Relaxed structures from a DFT study of Ti substituting for Co at the Σ11 (113)[1-10] symmetric tilt grain boundary in fluorite CoSi2

They can include metastable forms and reference structures, such as a clean host or a free molecule. Learned potentials proposed many of the starting structures, and made any amorphous part.

A slab (59 Co, 120 Si and 1 Ti atoms, net moment 1.2 μB), relaxed in r2SCAN with the first 26 atoms held:
180
Lattice="9.3966 6.233 0 -5.638 6.233 0 0 0 36.9" pbc="T T F"
Si 1.898 6.158 16.86
Si 3.777 12.391 16.86
Si -1.894 6.297 16.988
Si 5.623 6.297 16.988
Co -0.006 2.196 17.152
Co 1.874 8.429 17.152
Si -3.769 4.502 17.34
Si 3.748 4.502 17.34
Si -0.004 4.662 17.339
Si 1.875 10.895 17.339
Co -3.834 6.801 18.39
Co 3.683 6.801 18.39
Co 0.057 6.857 18.439
Co 7.574 6.857 18.439
Si -1.757 2.994 18.504
Si 1.75 2.966 18.503
Si 0.123 9.226 18.504
Si 3.63 9.199 18.503
Si -3.775 4.689 19.567
Si 3.742 4.689 19.567
Si 0.009 4.753 19.599
Si 1.889 10.986 19.599
Si -1.894 6.41 19.857
Si 5.624 6.41 19.857
Si 0.006 0.122 19.954
Si 1.886 6.355 19.954
Si 1.744 9.167 6.243
Si -0.026 3.329 6.459
Co 0.02 5.556 6.88
Si 1.78 1.857 7.246
Si 3.662 7.606 7.191
Si 0.051 7.833 7.25
Si 7.634 8.021 7.221
Ti 3.77 10.137 7.236
Si 0.009 0.098 7.774
Si -1.807 6.127 7.993
Si 1.849 6.202 8.012
Si 5.618 6.163 8.057
Co 5.63 8.363 8.21
Co -1.909 8.377 8.294
Co 1.92 8.494 8.502
Co -0.008 2.207 8.6
Si -3.649 4.402 8.686
Si 1.78 10.735 8.71
Si 3.727 4.348 8.778
Si 0.013 4.433 8.813
Si -1.94 2.73 9.617
Si -0.028 8.94 9.594
Si 3.824 8.928 9.634
Si 1.904 2.739 9.652
Co 3.767 11.229 9.79
Co 5.596 5.004 9.937
Co -1.915 5.012 9.966
Co 1.919 5.023 9.96
Si -0.001 0.99 10.449
Si -1.886 7.284 10.362
Si 1.87 7.28 10.419
Si 5.637 7.286 10.356
Si -3.795 5.566 11.146
Si -0.007 5.58 11.138
Si 7.533 5.564 11.104
Si 3.765 5.581 11.196
Co 1.885 1.582 11.629
Co -0.023 7.824 11.608
Co 3.779 7.844 11.603
Co 7.49 7.809 11.606
Si 3.76 10.139 11.908
Si -1.887 3.867 11.98
Si 1.888 3.874 11.977
Si 5.622 3.869 11.97
Si -0.014 2.159 12.798
Si -1.883 8.392 12.832
Si 1.875 8.397 12.797
Si 5.636 8.392 12.834
Co 0 4.466 13.127
Co 1.88 10.709 13.102
Co -3.776 4.453 13.153
Co 3.759 4.453 13.181
Si -3.764 6.712 13.628
Si 0.005 6.717 13.615
Si 3.752 6.723 13.609
Si 7.516 6.719 13.623
Si -1.882 5.024 14.341
Si 1.87 5.032 14.345
Si 5.647 5.027 14.345
Si 3.743 11.26 14.337
Co -0.005 1.045 14.877
Co -1.876 7.259 14.889
Co 1.878 7.284 14.876
Co 5.633 7.265 14.886
Si 3.763 3.311 15.138
Si -0.013 3.354 15.067
Si 1.873 9.594 15.053
Si 5.637 9.553 15.127
Si 1.948 1.595 16.059
Si 3.826 7.83 16.062
Si 7.434 7.85 16.078
Si -0.08 7.85 16.079
Co -1.859 3.93 16.396
Co 1.846 3.879 16.383
Co 5.662 3.93 16.397
Co 3.724 10.114 16.38
Co 1.869 4.016 20.518
Co -1.876 4.079 20.498
Co 5.641 4.078 20.498
Co 3.748 10.248 20.518
Si 1.879 1.738 20.759
Si -0.006 8 20.758
Si 3.758 7.971 20.759
Si 7.512 7.999 20.758
Si -0.013 3.453 21.745
Si 3.764 3.459 21.744
Si 1.866 9.686 21.746
Si 5.644 9.692 21.744
Co -0.003 1.18 21.95
Co -1.882 7.414 21.931
Co 1.876 7.413 21.95
Co 5.636 7.415 21.93
Si -1.888 5.171 22.521
Si 1.877 5.164 22.509
Si 5.63 5.171 22.52
Si 3.756 11.397 22.509
Si -3.757 6.849 23.204
Si 3.76 6.848 23.203
Si -0.007 6.861 23.221
Si 7.511 6.861 23.22
Co -3.765 4.593 23.724
Co -0.001 4.601 23.704
Co 3.752 4.593 23.724
Co 1.878 10.835 23.704
Si -0.01 2.301 24.013
Si -1.891 8.521 24.03
Si 1.869 8.535 24.013
Si 5.626 8.521 24.029
Si -1.874 4.027 24.89
Si 1.869 4.009 24.887
Si 5.643 4.027 24.89
Si 3.748 10.242 24.887
Co 1.843 1.705 25.224
Co 3.723 7.937 25.224
Co 0.012 7.976 25.238
Co 7.529 7.976 25.238
Si -3.77 5.705 25.711
Si 0.033 5.728 25.675
Si 3.747 5.705 25.711
Si 7.55 5.729 25.675
Si -1.886 7.408 26.418
Si 5.631 7.408 26.418
Si -0.024 1.167 26.505
Si 1.855 7.4 26.505
Co 1.842 5.126 26.946
Co -1.815 5.177 26.904
Co 5.702 5.177 26.904
Co 3.721 11.358 26.946
Si 1.808 2.824 27.175
Si -1.876 2.875 27.232
Si 0.003 9.108 27.232
Si 3.687 9.057 27.175
Si -3.681 4.613 28.012
Si 3.836 4.613 28.012
Si -0.068 4.551 28.167
Si 1.812 10.784 28.166
Co -1.944 8.599 28.337
Co 5.573 8.6 28.337
Co -0.043 2.299 28.575
Co 1.836 8.532 28.575
Si 0.01 0.061 28.933
Si -1.862 6.331 28.938
Si 1.89 6.294 28.933
Si 5.655 6.331 28.938
Co 1.912 3.967 29.23
Co 3.792 10.201 29.23
Si 1.911 1.695 29.65
Si 3.79 7.928 29.65
Si -0.124 8.047 29.569
Si 7.393 8.047 29.569
Co -3.762 5.688 29.964
Co 3.756 5.688 29.964
Si 3.923 3.505 30.415
Si 5.802 9.738 30.415

A slab (60 Co and 120 Si atoms, net moment 2.3 μB), relaxed in r2SCAN with the first 26 atoms held:
180
Lattice="9.3966 6.233 0 -5.638 6.233 0 0 0 36.9" pbc="T T F"
Si 1.898 6.158 16.86
Si 3.777 12.391 16.86
Si -1.894 6.297 16.988
Si 5.623 6.297 16.988
Co -0.006 2.196 17.152
Co 1.874 8.429 17.152
Si -3.769 4.502 17.34
Si 3.748 4.502 17.34
Si -0.004 4.662 17.339
Si 1.875 10.895 17.339
Co -3.834 6.801 18.39
Co 3.683 6.801 18.39
Co 0.057 6.857 18.439
Co 7.574 6.857 18.439
Si -1.757 2.994 18.504
Si 1.75 2.966 18.503
Si 0.123 9.226 18.504
Si 3.63 9.199 18.503
Si -3.775 4.689 19.567
Si 3.742 4.689 19.567
Si 0.009 4.753 19.599
Si 1.889 10.986 19.599
Si -1.894 6.41 19.857
Si 5.624 6.41 19.857
Si 0.006 0.122 19.954
Si 1.886 6.355 19.954
Si 2.084 9.159 6.235
Si -0.113 3.326 6.44
Co 0.005 5.547 6.87
Si 1.831 1.851 7.229
Si 3.743 7.687 7.201
Si 0.137 7.845 7.201
Si 7.485 7.981 7.28
Co 3.667 10.112 7.67
Si 5.704 6.331 7.947
Si -1.818 6.144 7.979
Si 1.864 6.144 8
Si 3.77 12.356 7.956
Co -1.864 8.408 8.239
Co 5.563 8.535 8.357
Co -0.023 2.053 8.454
Co 1.957 8.396 8.508
Si 3.689 4.375 8.719
Si -3.714 4.516 8.693
Si -0.006 4.372 8.782
Si 1.854 10.62 8.857
Si -0.01 8.942 9.548
Si -1.906 2.744 9.616
Si 1.88 2.702 9.605
Si 3.765 8.94 9.735
Co 5.605 5.052 9.774
Co -1.898 5.021 9.948
Co 1.876 4.963 9.972
Co 3.769 11.224 9.977
Si -1.882 7.297 10.324
Si 1.874 7.225 10.434
Si 5.632 7.304 10.358
Si -0.001 1 10.453
Si -0.018 5.59 11.134
Si 3.766 5.557 11.134
Si 7.496 5.584 11.132
Si -3.764 5.568 11.185
Co 1.896 1.592 11.609
Co -0.023 7.848 11.578
Co 3.777 7.79 11.65
Co 7.494 7.823 11.603
Si 5.621 3.899 11.899
Si -1.895 3.876 11.976
Si 1.885 3.861 11.982
Si 3.766 10.099 11.998
Si -0.007 2.162 12.796
Si -1.876 8.39 12.82
Si 1.866 8.393 12.797
Si 5.643 8.393 12.84
Co -0.005 4.47 13.118
Co 1.856 10.704 13.107
Co -3.763 4.451 13.189
Co 3.77 4.455 13.151
Si -3.762 6.718 13.617
Si 0 6.726 13.594
Si 3.747 6.704 13.644
Si 7.514 6.721 13.62
Si 1.871 5.027 14.336
Si 5.641 5.025 14.347
Si 3.735 11.261 14.343
Si -1.874 5.031 14.352
Co -0.004 1.046 14.873
Co -1.876 7.266 14.883
Co 1.868 7.28 14.878
Co 5.634 7.262 14.891
Si 3.765 3.319 15.123
Si -0.01 3.356 15.063
Si 5.641 9.546 15.142
Si 1.866 9.59 15.057
Si 1.946 1.594 16.056
Si 3.822 7.829 16.063
Si 7.438 7.848 16.075
Si -0.082 7.852 16.077
Co -1.856 3.929 16.4
Co 1.848 3.88 16.377
Co 5.66 3.929 16.399
Co 3.723 10.114 16.38
Co 1.869 4.015 20.517
Co -1.876 4.078 20.498
Co 5.641 4.078 20.498
Co 3.748 10.249 20.517
Si 1.879 1.737 20.759
Si -0.006 8 20.758
Si 3.758 7.971 20.759
Si 7.511 8 20.758
Si -0.013 3.453 21.745
Si 3.764 3.459 21.744
Si 1.866 9.687 21.746
Si 5.644 9.692 21.744
Co -0.004 1.18 21.95
Co -1.881 7.415 21.93
Co 1.876 7.413 21.95
Co 5.636 7.415 21.931
Si -1.887 5.171 22.52
Si 1.877 5.164 22.509
Si 5.63 5.171 22.52
Si 3.756 11.397 22.509
Si -3.758 6.849 23.203
Si 3.76 6.849 23.203
Si -0.007 6.862 23.22
Si 7.511 6.861 23.221
Co -3.765 4.593 23.724
Co -0.001 4.601 23.704
Co 3.752 4.593 23.724
Co 1.878 10.835 23.704
Si -0.01 2.302 24.013
Si -1.891 8.521 24.03
Si 1.869 8.535 24.013
Si 5.626 8.521 24.03
Si -1.874 4.028 24.89
Si 1.869 4.01 24.887
Si 5.643 4.028 24.89
Si 3.748 10.243 24.887
Co 1.844 1.705 25.224
Co 3.723 7.938 25.224
Co 0.012 7.976 25.238
Co 7.529 7.976 25.238
Si -3.77 5.705 25.711
Si 0.033 5.728 25.675
Si 3.747 5.705 25.711
Si 7.55 5.729 25.675
Si -1.886 7.408 26.418
Si 5.631 7.408 26.418
Si -0.024 1.167 26.505
Si 1.855 7.4 26.505
Co 1.842 5.126 26.946
Co -1.815 5.177 26.904
Co 5.702 5.177 26.904
Co 3.721 11.359 26.946
Si 1.808 2.824 27.175
Si -1.876 2.876 27.232
Si 0.004 9.108 27.232
Si 3.688 9.057 27.175
Si -3.681 4.613 28.012
Si 3.836 4.613 28.012
Si -0.068 4.551 28.167
Si 1.812 10.784 28.167
Co -1.944 8.599 28.337
Co 5.573 8.599 28.337
Co -0.043 2.299 28.575
Co 1.837 8.532 28.575
Si 0.01 0.061 28.933
Si -1.862 6.331 28.938
Si 1.89 6.294 28.933
Si 5.656 6.331 28.938
Co 1.913 3.968 29.229
Co 3.792 10.201 29.229
Si 1.911 1.695 29.65
Si 3.79 7.928 29.65
Si -0.124 8.047 29.569
Si 7.393 8.047 29.569
Co -3.762 5.688 29.964
Co 3.756 5.688 29.964
Si 3.923 3.506 30.415
Si 5.802 9.738 30.415

A slab (59 Co, 120 Si and 1 Ti atoms), relaxed in r2SCAN with the first 26 atoms held:
180
Lattice="9.3966 6.233 0 -5.638 6.233 0 0 0 36.9" pbc="T T F"
Si 1.898 6.158 16.86
Si 3.777 12.391 16.86
Si -1.894 6.297 16.988
Si 5.623 6.297 16.988
Co -0.006 2.196 17.152
Co 1.874 8.429 17.152
Si -3.769 4.502 17.34
Si 3.748 4.502 17.34
Si -0.004 4.662 17.339
Si 1.875 10.895 17.339
Co -3.834 6.801 18.39
Co 3.683 6.801 18.39
Co 0.057 6.857 18.439
Co 7.574 6.857 18.439
Si -1.757 2.994 18.504
Si 1.75 2.966 18.503
Si 0.123 9.226 18.504
Si 3.63 9.199 18.503
Si -3.775 4.689 19.567
Si 3.742 4.689 19.567
Si 0.009 4.753 19.599
Si 1.889 10.986 19.599
Si -1.894 6.41 19.857
Si 5.624 6.41 19.857
Si 0.006 0.122 19.954
Si 1.886 6.355 19.954
Si 1.988 9.126 6.197
Si -0.036 3.195 6.558
Co 0.038 5.447 6.854
Si 0.028 7.647 7.098
Ti 5.629 3.86 7.235
Si 1.685 1.664 7.317
Si 3.635 7.812 7.272
Si 7.667 7.921 7.331
Si 5.632 6.22 7.759
Si -0.018 0.117 8.046
Si -1.837 6.083 7.96
Si 1.894 6.172 7.951
Co -1.911 8.346 8.223
Co 5.601 8.357 8.286
Co 1.81 8.469 8.473
Si -3.743 4.368 8.721
Si 3.656 4.389 8.69
Si 1.943 10.7 8.748
Co -0.023 2.3 8.8
Si 0.015 4.498 8.822
Si -2.03 2.749 9.638
Si 1.985 2.733 9.639
Si -0.08 8.912 9.63
Si 3.754 8.948 9.584
Co 5.607 4.997 9.807
Co 3.773 11.224 9.876
Co -1.909 5.014 9.967
Co 1.926 5.027 9.958
Si -1.894 7.271 10.34
Si 5.617 7.251 10.332
Si 1.867 7.285 10.402
Si 0.007 0.936 10.527
Si 7.473 5.558 11.1
Si -3.774 5.56 11.171
Si 0.003 5.584 11.152
Si 3.8 5.574 11.161
Co 1.901 1.594 11.628
Co -0.034 7.829 11.604
Co 3.776 7.822 11.593
Co 7.484 7.807 11.607
Si 5.627 3.893 11.915
Si 3.764 10.11 11.937
Si -1.895 3.865 11.993
Si 1.891 3.884 11.981
Si -0.011 2.161 12.815
Si -1.879 8.398 12.84
Si 1.874 8.392 12.787
Si 5.627 8.393 12.821
Co -0.004 4.461 13.129
Co 1.872 10.705 13.098
Co -3.772 4.451 13.172
Co 3.773 4.462 13.163
Si -3.763 6.711 13.63
Si 0 6.717 13.608
Si 3.748 6.723 13.609
Si 7.517 6.713 13.626
Si -1.879 5.027 14.35
Si 1.876 5.031 14.335
Si 5.647 5.023 14.344
Si 3.738 11.256 14.339
Co -0.005 1.043 14.879
Co -1.878 7.263 14.889
Co 1.871 7.282 14.873
Co 5.635 7.261 14.879
Si 1.87 9.593 15.05
Si 3.768 3.319 15.13
Si -0.013 3.352 15.07
Si 5.637 9.547 15.133
Si 1.948 1.595 16.063
Si 3.823 7.828 16.054
Si 7.433 7.85 16.075
Si -0.081 7.851 16.079
Co -1.859 3.928 16.399
Co 1.847 3.881 16.377
Co 5.662 3.929 16.399
Co 3.723 10.111 16.381
Co 1.869 4.015 20.517
Co -1.876 4.078 20.498
Co 5.641 4.079 20.498
Co 3.748 10.249 20.518
Si 1.878 1.738 20.76
Si -0.006 8 20.758
Si 3.758 7.971 20.759
Si 7.511 7.999 20.757
Si -0.013 3.453 21.745
Si 3.764 3.459 21.744
Si 1.866 9.686 21.745
Si 5.644 9.692 21.744
Co -1.881 7.415 21.93
Co 1.876 7.413 21.95
Co 5.636 7.415 21.93
Co -0.004 1.18 21.95
Si -1.887 5.171 22.52
Si 1.877 5.163 22.509
Si 5.63 5.171 22.52
Si 3.756 11.396 22.51
Si -3.758 6.849 23.203
Si 3.76 6.848 23.203
Si -0.006 6.861 23.22
Si 7.51 6.861 23.221
Co -3.765 4.593 23.724
Co -0.001 4.601 23.703
Co 3.753 4.593 23.724
Co 1.878 10.834 23.704
Si -0.01 2.301 24.013
Si -1.891 8.521 24.03
Si 1.869 8.535 24.013
Si 5.626 8.521 24.03
Si -1.874 4.027 24.89
Si 1.869 4.009 24.886
Si 5.643 4.027 24.89
Si 3.748 10.242 24.886
Co 1.844 1.705 25.224
Co 3.723 7.938 25.224
Co 0.012 7.976 25.238
Co 7.529 7.976 25.238
Si -3.77 5.705 25.711
Si 0.033 5.728 25.675
Si 3.747 5.705 25.711
Si 7.55 5.728 25.675
Si -1.886 7.408 26.418
Si 5.631 7.407 26.418
Si -0.024 1.166 26.504
Si 1.855 7.399 26.504
Co 1.842 5.125 26.945
Co -1.815 5.177 26.905
Co 5.702 5.177 26.905
Co 3.722 11.358 26.945
Si 1.807 2.823 27.176
Si -1.876 2.875 27.232
Si 0.004 9.108 27.232
Si 3.686 9.056 27.176
Si -3.681 4.614 28.015
Si 3.836 4.614 28.015
Si -0.067 4.549 28.166
Si 1.812 10.782 28.166
Co -1.945 8.6 28.337
Co 5.573 8.6 28.337
Co -0.043 2.296 28.575
Co 1.836 8.529 28.575
Si 0.014 0.059 28.932
Si -1.862 6.332 28.939
Si 1.893 6.292 28.932
Si 5.655 6.332 28.938
Co 1.912 3.969 29.23
Co 3.791 10.202 29.23
Si -0.124 8.046 29.567
Si 7.393 8.045 29.567
Si 1.912 1.697 29.657
Si 3.792 7.93 29.657
Co -3.759 5.688 29.97
Co 3.758 5.688 29.969
Si 3.921 3.503 30.416
Si 5.8 9.736 30.416
